Relaxed structures: Ca2Sb2O2Se3

In Ca2Sb2O2Se3, a fraction x of the Ca atoms was replaced by Sr. Every composition used one cell of 9 atoms with 2 of these sites, and the atoms and the lattice relaxed.

Ca2Sb2O2Se3 (C2/m), unstable to distortion according to a learned potential, relaxed in PBEsol (VASP):
{"group": "C2/m", "cell": {"a": 12.85, "b": 3.9, "c": 9.06, "beta": 122.21}, "sites": [["Ca", "4i", 0.113, 0, 0.4015], ["O", "4i", 0.187, 0.5, 0.3525], ["Sb", "4i", 0.194, 0.5, 0.1372], ["Se", "2a", 0, 0, 0], ["Se", "4i", 0.1218, 0.5, 0.6999]]}

Ca2Sb2O2Se3 (C2/m), unstable to distortion according to a learned potential, relaxed in WC (Quantum ESPRESSO):
{"group": "C2/m", "cell": {"a": 12.869, "b": 3.904, "c": 9.054, "beta": 122.22}, "sites": [["Ca", "4i", 0.1136, 0, 0.4015], ["O", "4i", 0.1872, 0.5, 0.3532], ["Sb", "4i", 0.194, 0.5, 0.1371], ["Se", "2a", 0, 0, 0], ["Se", "4i", 0.1215, 0.5, 0.7002]]}

Ca2Sb2O2Se3 (C2/m), unstable to distortion according to a learned potential, relaxed in OFR2 (VASP):
{"group": "C2/m", "cell": {"a": 12.819, "b": 3.894, "c": 9.077, "beta": 122.02}, "sites": [["Ca", "4i", 0.1115, 0, 0.4009], ["O", "4i", 0.187, 0.5, 0.3527], ["Sb", "4i", 0.1949, 0.5, 0.1394], ["Se", "2a", 0, 0, 0], ["Se", "4i", 0.1216, 0.5, 0.6974]]}

Ca2Sb2O2Se3 (C2/m), unstable to distortion according to a learned potential, relaxed in SCAN (VASP):
{"group": "C2/m", "cell": {"a": 12.964, "b": 3.924, "c": 9.155, "beta": 122.17}, "sites": [["Ca", "4i", 0.1125, 0, 0.4017], ["O", "4i", 0.1869, 0.5, 0.3526], ["Sb", "4i", 0.1938, 0.5, 0.1409], ["Se", "2a", 0, 0, 0], ["Se", "4i", 0.1235, 0.5, 0.6998]]}

Ca2Sb2O2Se3 (C2/m), unstable to distortion according to a learned potential, relaxed in LDA (SIESTA):
{"group": "C2/m", "cell": {"a": 12.764, "b": 3.879, "c": 8.892, "beta": 121.88}, "sites": [["Ca", "4i", 0.1147, 0, 0.4023], ["O", "4i", 0.1877, 0.5, 0.3559], ["Sb", "4i", 0.1943, 0.5, 0.1326], ["Se", "2a", 0, 0, 0], ["Se", "4i", 0.118, 0.5, 0.6997]]}

SrCaSb2O2Se3 (Cm), unstable to distortion according to a learned potential, relaxed in PBEsol (VASP):
{"group": "Cm", "cell": {"a": 13.152, "b": 3.957, "c": 9.217, "beta": 123.02}, "sites": [["Ca", "2a", 0.1175, 0, 0.4028], ["O", "2a", 0.1838, 0.5, 0.3494], ["O", "2a", 0.311, 0, 0.6503], ["Sb", "2a", 0.1891, 0.5, 0.1373], ["Sb", "2a", 0.307, 0, 0.863], ["Se", "2a", 0.1257, 0.5, 0.6981], ["Se", "2a", 0.3695, 0, 0.2883], ["Se", "2a", 0.4969, 0.5, 0.0062], ["Sr", "2a", 0.3996, 0.5, 0.6045]]}

SrCaSb2O2Se3 (Cm), unstable to distortion according to a learned potential, relaxed in WC (Quantum ESPRESSO):
{"group": "Cm", "cell": {"a": 13.156, "b": 3.96, "c": 9.203, "beta": 122.96}, "sites": [["Ca", "2a", 0.118, 0, 0.4029], ["O", "2a", 0.184, 0.5, 0.3501], ["O", "2a", 0.3109, 0, 0.6496], ["Sb", "2a", 0.1893, 0.5, 0.1371], ["Sb", "2a", 0.3069, 0, 0.8631], ["Se", "2a", 0.1252, 0.5, 0.6984], ["Se", "2a", 0.3698, 0, 0.2881], ["Se", "2a", 0.4968, 0.5, 0.0062], ["Sr", "2a", 0.3991, 0.5, 0.6045]]}

SrCaSb2O2Se3 (Cm), unstable to distortion according to a learned potential, relaxed in OFR2 (VASP):
{"group": "Cm", "cell": {"a": 13.136, "b": 3.954, "c": 9.239, "beta": 122.91}, "sites": [["Ca", "2a", 0.1161, 0, 0.4021], ["O", "2a", 0.1837, 0.5, 0.3495], ["O", "2a", 0.3111, 0, 0.6503], ["Sb", "2a", 0.1901, 0.5, 0.1396], ["Sb", "2a", 0.3061, 0, 0.8608], ["Se", "2a", 0.1255, 0.5, 0.6945], ["Se", "2a", 0.3696, 0, 0.2912], ["Se", "2a", 0.4967, 0.5, 0.0063], ["Sr", "2a", 0.401, 0.5, 0.6056]]}

SrCaSb2O2Se3 (Cm), unstable to distortion according to a learned potential, relaxed in SCAN (VASP):
{"group": "Cm", "cell": {"a": 13.271, "b": 3.981, "c": 9.309, "beta": 122.94}, "sites": [["Ca", "2a", 0.1173, 0, 0.4035], ["O", "2a", 0.1841, 0.5, 0.3495], ["O", "2a", 0.3113, 0, 0.6507], ["Sb", "2a", 0.189, 0.5, 0.1407], ["Sb", "2a", 0.3071, 0, 0.8597], ["Se", "2a", 0.1268, 0.5, 0.697], ["Se", "2a", 0.3676, 0, 0.2878], ["Se", "2a", 0.4967, 0.5, 0.0063], ["Sr", "2a", 0.4, 0.5, 0.6047]]}

SrCaSb2O2Se3 (Cm), unstable to distortion according to a learned potential, relaxed in LDA (SIESTA):
{"group": "Cm", "cell": {"a": 13.026, "b": 3.937, "c": 9.033, "beta": 122.6}, "sites": [["Ca", "2a", 0.1181, 0, 0.4031], ["O", "2a", 0.1843, 0.5, 0.3522], ["O", "2a", 0.3097, 0, 0.6467], ["Sb", "2a", 0.1897, 0.5, 0.1323], ["Sb", "2a", 0.3067, 0, 0.8681], ["Se", "2a", 0.1227, 0.5, 0.6993], ["Se", "2a", 0.3743, 0, 0.2883], ["Se", "2a", 0.4977, 0.5, 0.0073], ["Sr", "2a", 0.3968, 0.5, 0.6027]]}

Sr2Sb2O2Se3 (C2/m), relaxed in PBEsol (VASP):
{"group": "C2/m", "cell": {"a": 13.276, "b": 4.004, "c": 9.411, "beta": 123.51}, "sites": [["O", "4i", 0.1865, 0.5, 0.3461], ["Sb", "4i", 0.1901, 0.5, 0.1384], ["Se", "2a", 0, 0, 0], ["Se", "4i", 0.1302, 0.5, 0.7083], ["Sr", "4i", 0.1028, 0, 0.3953]]}

Sr2Sb2O2Se3 (C2/m), relaxed in OFR2 (VASP):
{"group": "C2/m", "cell": {"a": 13.263, "b": 4.004, "c": 9.44, "beta": 123.43}, "sites": [["O", "4i", 0.1865, 0.5, 0.3461], ["Sb", "4i", 0.1911, 0.5, 0.1407], ["Se", "2a", 0, 0, 0], ["Se", "4i", 0.13, 0.5, 0.7049], ["Sr", "4i", 0.1014, 0, 0.3941]]}
